Relaxed structures: P63/mmc Zn(0001) on P63/mmc Ti2AlN(0001)

9 cells of Zn(0001) on 7 of Ti2AlN(0001), with [2-1-10] along [5-4-10]; the film is strained by −0.1% and −0.1% in the plane and +0.8% along its normal. The learned potential PET-MAD placed the film on the substrate, for up to three pairs of terminations. DFT then relaxed up to 6 Å on each side of the interface, with the rest of the substrate held and the rest of the film rigid, and the same atoms of each slab alone.

The interface (Al14N14Ti28Zn45), relaxed in r2SCAN+rVV10:
101
Lattice="-1.4876 7.7296 0 -5.9502 -5.1531 0 0 0 35.84" pbc="T T F"
Al -5.949 -3.438 6.559
Al -4.462 -0.862 6.559
Al -1.486 -0.862 6.559
Al -5.949 1.715 6.559
Al -2.974 1.715 6.559
Al -4.462 4.291 6.559
Al -1.486 4.291 6.559
Ti -5.95 -1.719 8.787
Ti -2.975 -1.719 8.787
Ti -4.463 0.858 8.787
Ti -1.488 0.858 8.787
Ti -5.951 3.434 8.787
Ti -2.975 3.434 8.787
Ti -1.488 6.011 8.787
N -4.464 -2.576 9.958
N -5.951 0.001 9.958
N -2.976 0.001 9.958
N -0.001 0.001 9.958
N -4.464 2.577 9.958
N -1.489 2.577 9.958
N -2.976 5.154 9.958
Ti -5.951 -3.435 11.12
Ti -4.464 -0.859 11.12
Ti -1.489 -0.859 11.12
Ti -5.951 1.718 11.12
Ti -2.976 1.718 11.12
Ti -4.464 4.294 11.12
Ti -1.488 4.294 11.12
Al -5.95 -1.718 13.326
Al -2.975 -1.718 13.326
Al -4.463 0.859 13.326
Al -1.488 0.859 13.326
Al -5.95 3.435 13.326
Al -2.975 3.435 13.326
Al -1.488 6.012 13.326
Ti -5.955 -3.449 15.561
Ti -1.472 -0.857 15.556
Ti -4.474 -0.848 15.553
Ti -5.951 1.718 15.59
Ti -2.984 1.726 15.559
Ti -4.467 4.279 15.554
Ti -1.476 4.297 15.561
N -4.465 -2.572 16.688
N -2.971 -0.002 16.686
N -1.488 2.576 16.734
N -2.978 5.151 16.692
N -5.93 0.009 16.754
N -4.483 2.59 16.756
N -1.49 7.708 16.758
Ti -2.977 -1.718 17.817
Ti -5.933 -1.726 17.871
Ti -1.507 0.847 17.871
Ti -4.386 0.879 17.911
Ti -6.007 3.493 17.916
Ti -2.98 3.454 17.868
Ti -1.502 5.938 17.919
Zn -4.426 -2.026 20.101
Zn -2.544 -0.33 20.101
Zn -0.349 1.585 20.11
Zn -2.929 2.069 20.107
Zn -1.235 4.048 20.107
Zn -3.514 4.901 20.101
Zn -5.239 0.421 20.292
Zn -5.239 2.983 20.317
Zn -1.53 6.85 20.323
Zn -4.964 -3.465 22.423
Zn -3 -1.727 22.388
Zn -3.528 0.843 22.41
Zn -1.516 2.566 22.415
Zn -2.004 5.168 22.427
Zn -5.499 -0.914 22.471
Zn -1.051 0.03 22.48
Zn -5.977 1.705 22.543
Zn -3.947 3.433 22.482
Zn -4.489 -2.015 24.702
Zn -2.506 -0.298 24.702
Zn -4.985 0.561 24.702
Zn -0.522 1.42 24.702
Zn -3.002 2.279 24.702
Zn -5.481 3.138 24.702
Zn -1.018 3.997 24.702
Zn -3.497 4.856 24.702
Zn -1.514 6.573 24.702
Zn -4.993 -3.445 27.001
Zn -3.01 -1.727 27.001
Zn -5.489 -0.868 27.001
Zn -1.026 -0.009 27.001
Zn -3.506 0.849 27.001
Zn -5.985 1.708 27.001
Zn -1.522 2.567 27.001
Zn -4.002 3.426 27.001
Zn -2.018 5.144 27.001
Zn -4.496 -2.012 29.386
Zn -2.513 -0.295 29.386
Zn -4.992 0.564 29.386
Zn -0.529 1.423 29.386
Zn -3.009 2.282 29.386
Zn -5.488 3.141 29.386
Zn -1.025 3.999 29.386
Zn -3.504 4.858 29.386
Zn -1.521 6.576 29.386

The strained slab of P63/mmc Zn(0001) alone (Zn45), relaxed in r2SCAN+rVV10:
45
Lattice="-1.4876 7.7296 0 -5.9502 -5.1531 0 0 0 22.4" pbc="T T F"
Zn -4.495 -2.023 6.524
Zn -2.512 -0.305 6.524
Zn -4.991 0.554 6.524
Zn -0.528 1.413 6.524
Zn -3.008 2.272 6.524
Zn -5.487 3.13 6.524
Zn -1.024 3.989 6.524
Zn -3.503 4.848 6.524
Zn -1.52 6.566 6.524
Zn -4.992 -3.456 8.903
Zn -3.009 -1.738 8.903
Zn -5.488 -0.879 8.903
Zn -1.026 -0.02 8.903
Zn -3.505 0.838 8.903
Zn -5.984 1.697 8.903
Zn -1.521 2.556 8.903
Zn -4.001 3.415 8.903
Zn -2.017 5.133 8.903
Zn -4.49 -2.026 11.193
Zn -2.507 -0.308 11.193
Zn -4.986 0.551 11.193
Zn -0.523 1.41 11.193
Zn -3.003 2.269 11.193
Zn -5.482 3.128 11.193
Zn -1.019 3.986 11.193
Zn -3.498 4.845 11.193
Zn -1.515 6.563 11.193
Zn -4.994 -3.455 13.491
Zn -3.011 -1.737 13.491
Zn -5.49 -0.878 13.491
Zn -1.027 -0.02 13.491
Zn -3.507 0.839 13.491
Zn -5.986 1.698 13.491
Zn -1.523 2.557 13.491
Zn -4.003 3.416 13.491
Zn -2.019 5.133 13.491
Zn -4.497 -2.023 15.876
Zn -2.514 -0.305 15.876
Zn -4.993 0.554 15.876
Zn -0.53 1.413 15.876
Zn -3.01 2.272 15.876
Zn -5.489 3.131 15.876
Zn -1.026 3.989 15.876
Zn -3.505 4.848 15.876
Zn -1.522 6.566 15.876
